Relaxed structures: CaAg4P2

Films of CaAg4P2 with (001) faces were cut to different thicknesses. Each has the bulk's composition, and bare surfaces. Indices refer to the conventional cell of the ordered crystal (P42/mnm). The in-plane lattice was held at the bulk's, and all atoms relaxed.

The (001) surface of CaAg4P2 (P42/mnm), 4.1 Å film, relaxed in r2SCAN (VASP):
14
Lattice="7.9212 0 0 0 7.9212 0 0 0 15.0442" pbc="T T F"
P 2.053 2.053 6.449
P 5.868 5.868 6.449
Ca 0 0 6.648
Ag 4.433 1.5 6.632
Ag 6.422 3.488 6.632
Ag 1.5 4.433 6.632
Ag 3.488 6.422 6.632
Ag 2.461 0.472 8.412
Ag 0.472 2.461 8.412
Ca 3.961 3.961 8.397
Ag 7.449 5.46 8.412
Ag 5.46 7.449 8.412
P 6.014 1.908 8.595
P 1.908 6.014 8.595

The (001) surface of CaAg4P2 (P42/mnm), 4.1 Å film, relaxed in PBEsol (VASP):
14
Lattice="7.8359 0 0 0 7.8359 0 0 0 15.0442" pbc="T T F"
P 2.04 2.04 6.469
P 5.796 5.796 6.469
Ag 4.399 1.463 6.63
Ag 6.373 3.436 6.63
Ag 1.463 4.399 6.63
Ag 3.436 6.373 6.63
Ca 0 0 6.675
Ag 2.455 0.482 8.414
Ag 0.482 2.455 8.414
Ca 3.918 3.918 8.369
Ag 7.354 5.381 8.414
Ag 5.381 7.354 8.414
P 5.958 1.878 8.575
P 1.878 5.958 8.575

The (001) surface of CaAg4P2 (P42/mnm), 6.1 Å film, relaxed in r2SCAN (VASP):
21
Lattice="7.9212 0 0 0 7.9212 0 0 0 17.0885" pbc="T T F"
P 2.015 2.015 6.222
P 5.907 5.907 6.222
Ca 0 0 6.568
Ag 4.372 1.511 6.707
Ag 6.41 3.549 6.707
Ag 1.511 4.372 6.707
Ag 3.549 6.41 6.707
Ag 2.514 0.633 8.544
P 6.189 1.732 8.544
Ag 0.633 2.514 8.544
Ca 3.961 3.961 8.544
Ag 7.288 5.407 8.544
P 1.732 6.189 8.544
Ag 5.407 7.288 8.544
Ag 4.372 1.511 10.382
Ag 6.41 3.549 10.382
Ag 1.511 4.372 10.382
Ag 3.549 6.41 10.382
Ca 0 0 10.52
P 2.015 2.015 10.867
P 5.907 5.907 10.867

The (001) surface of CaAg4P2 (P42/mnm), 6.1 Å film, relaxed in PBEsol (VASP):
21
Lattice="7.8359 0 0 0 7.8359 0 0 0 17.0885" pbc="T T F"
P 1.999 1.999 6.256
P 5.837 5.837 6.256
Ca 0 0 6.597
Ag 4.341 1.476 6.73
Ag 6.36 3.494 6.73
Ag 1.476 4.341 6.73
Ag 3.494 6.36 6.73
Ag 2.489 0.627 8.544
P 6.124 1.712 8.544
Ag 0.627 2.489 8.544
Ca 3.918 3.918 8.544
Ag 7.209 5.347 8.544
P 1.712 6.124 8.544
Ag 5.347 7.209 8.544
Ag 4.341 1.476 10.358
Ag 6.36 3.494 10.358
Ag 1.476 4.341 10.358
Ag 3.494 6.36 10.358
Ca 0 0 10.491
P 1.999 1.999 10.832
P 5.837 5.837 10.832

The (001) surface of CaAg4P2 (P42/mnm), 8.2 Å film, relaxed in r2SCAN (VASP):
28
Lattice="7.9212 0 0 0 7.9212 0 0 0 19.1327" pbc="T T F"
P 2.011 2.011 6.338
P 5.91 5.91 6.338
Ca 0 0 6.582
Ag 4.384 1.535 6.646
Ag 6.386 3.537 6.646
Ag 1.535 4.384 6.646
Ag 3.537 6.386 6.646
P 6.22 1.701 8.375
P 1.701 6.22 8.375
Ag 2.601 0.67 8.598
Ag 0.67 2.601 8.598
Ca 3.961 3.961 8.607
Ag 7.251 5.321 8.598
Ag 5.321 7.251 8.598
Ca 0 0 10.526
Ag 4.631 1.36 10.534
Ag 6.561 3.29 10.534
Ag 1.36 4.631 10.534
Ag 3.29 6.561 10.534
P 2.26 2.26 10.757
P 5.661 5.661 10.757
Ag 2.425 0.423 12.487
Ag 0.423 2.425 12.487
Ag 7.498 5.496 12.487
Ag 5.496 7.498 12.487
Ca 3.961 3.961 12.551
P 5.972 1.95 12.795
P 1.95 5.972 12.795

The (001) surface of CaAg4P2 (P42/mnm), 8.2 Å film, relaxed in PBEsol (VASP):
28
Lattice="7.8359 0 0 0 7.8359 0 0 0 19.1327" pbc="T T F"
P 1.994 1.994 6.395
P 5.842 5.842 6.395
Ca 0 0 6.638
Ag 4.355 1.49 6.68
Ag 6.346 3.481 6.68
Ag 1.49 4.355 6.68
Ag 3.481 6.346 6.68
P 6.146 1.69 8.409
P 1.69 6.146 8.409
Ag 2.572 0.66 8.612
Ag 0.66 2.572 8.612
Ca 3.918 3.918 8.597
Ag 7.176 5.264 8.612
Ag 5.264 7.176 8.612
Ca 0 0 10.536
Ag 4.578 1.346 10.521
Ag 6.49 3.258 10.521
Ag 1.346 4.578 10.521
Ag 3.258 6.49 10.521
P 2.228 2.228 10.724
P 5.608 5.608 10.724
Ag 2.428 0.437 12.453
Ag 0.437 2.428 12.453
Ca 3.918 3.918 12.495
Ag 7.399 5.408 12.453
Ag 5.408 7.399 12.453
P 5.912 1.924 12.738
P 1.924 5.912 12.738

The (001) surface of CaAg4P2 (P42/mnm), 10.2 Å film, relaxed in r2SCAN (VASP):
35
Lattice="7.9212 0 0 0 7.9212 0 0 0 21.177" pbc="T T F"
P 2.007 2.007 6.27
P 5.914 5.914 6.27
Ca 0 0 6.571
Ag 4.37 1.553 6.658
Ag 6.369 3.552 6.658
Ag 1.553 4.37 6.658
Ag 3.552 6.369 6.658
P 6.208 1.714 8.416
P 1.714 6.208 8.416
Ag 2.581 0.648 8.565
Ag 0.648 2.581 8.565
Ca 3.961 3.961 8.642
Ag 7.274 5.34 8.565
Ag 5.34 7.274 8.565
Ca 0 0 10.588
Ag 4.655 1.289 10.588
P 2.294 2.294 10.588
Ag 6.632 3.266 10.588
Ag 1.289 4.655 10.588
P 5.628 5.628 10.588
Ag 3.266 6.632 10.588
Ca 3.961 3.961 12.535
Ag 2.581 0.648 12.612
Ag 0.648 2.581 12.612
Ag 7.274 5.34 12.612
Ag 5.34 7.274 12.612
P 6.208 1.714 12.761
P 1.714 6.208 12.761
Ag 4.37 1.553 14.519
Ag 6.369 3.552 14.519
Ag 1.553 4.37 14.519
Ag 3.552 6.369 14.519
Ca 0 0 14.606
P 2.007 2.007 14.907
P 5.914 5.914 14.907

The (001) surface of CaAg4P2 (P42/mnm), 10.2 Å film, relaxed in PBEsol (VASP):
35
Lattice="7.8359 0 0 0 7.8359 0 0 0 21.177" pbc="T T F"
P 1.993 1.993 6.349
P 5.843 5.843 6.349
Ca 0 0 6.64
Ag 4.344 1.509 6.713
Ag 6.327 3.492 6.713
Ag 1.509 4.344 6.713
Ag 3.492 6.327 6.713
P 6.139 1.697 8.465
P 1.697 6.139 8.465
Ag 2.557 0.641 8.597
Ag 0.641 2.557 8.597
Ag 7.195 5.279 8.597
Ag 5.279 7.195 8.597
Ca 3.918 3.918 8.654
Ca 0 0 10.588
Ag 4.599 1.285 10.588
P 2.259 2.259 10.588
Ag 6.551 3.237 10.588
Ag 1.285 4.599 10.588
P 5.577 5.577 10.588
Ag 3.237 6.551 10.588
Ca 3.918 3.918 12.523
Ag 2.557 0.641 12.58
Ag 0.641 2.557 12.58
Ag 7.195 5.279 12.58
Ag 5.279 7.195 12.58
P 6.139 1.697 12.712
P 1.697 6.139 12.712
Ca 0 0 14.537
Ag 4.344 1.509 14.464
Ag 6.327 3.492 14.464
Ag 1.509 4.344 14.464
Ag 3.492 6.327 14.464
P 1.993 1.993 14.828
P 5.843 5.843 14.828
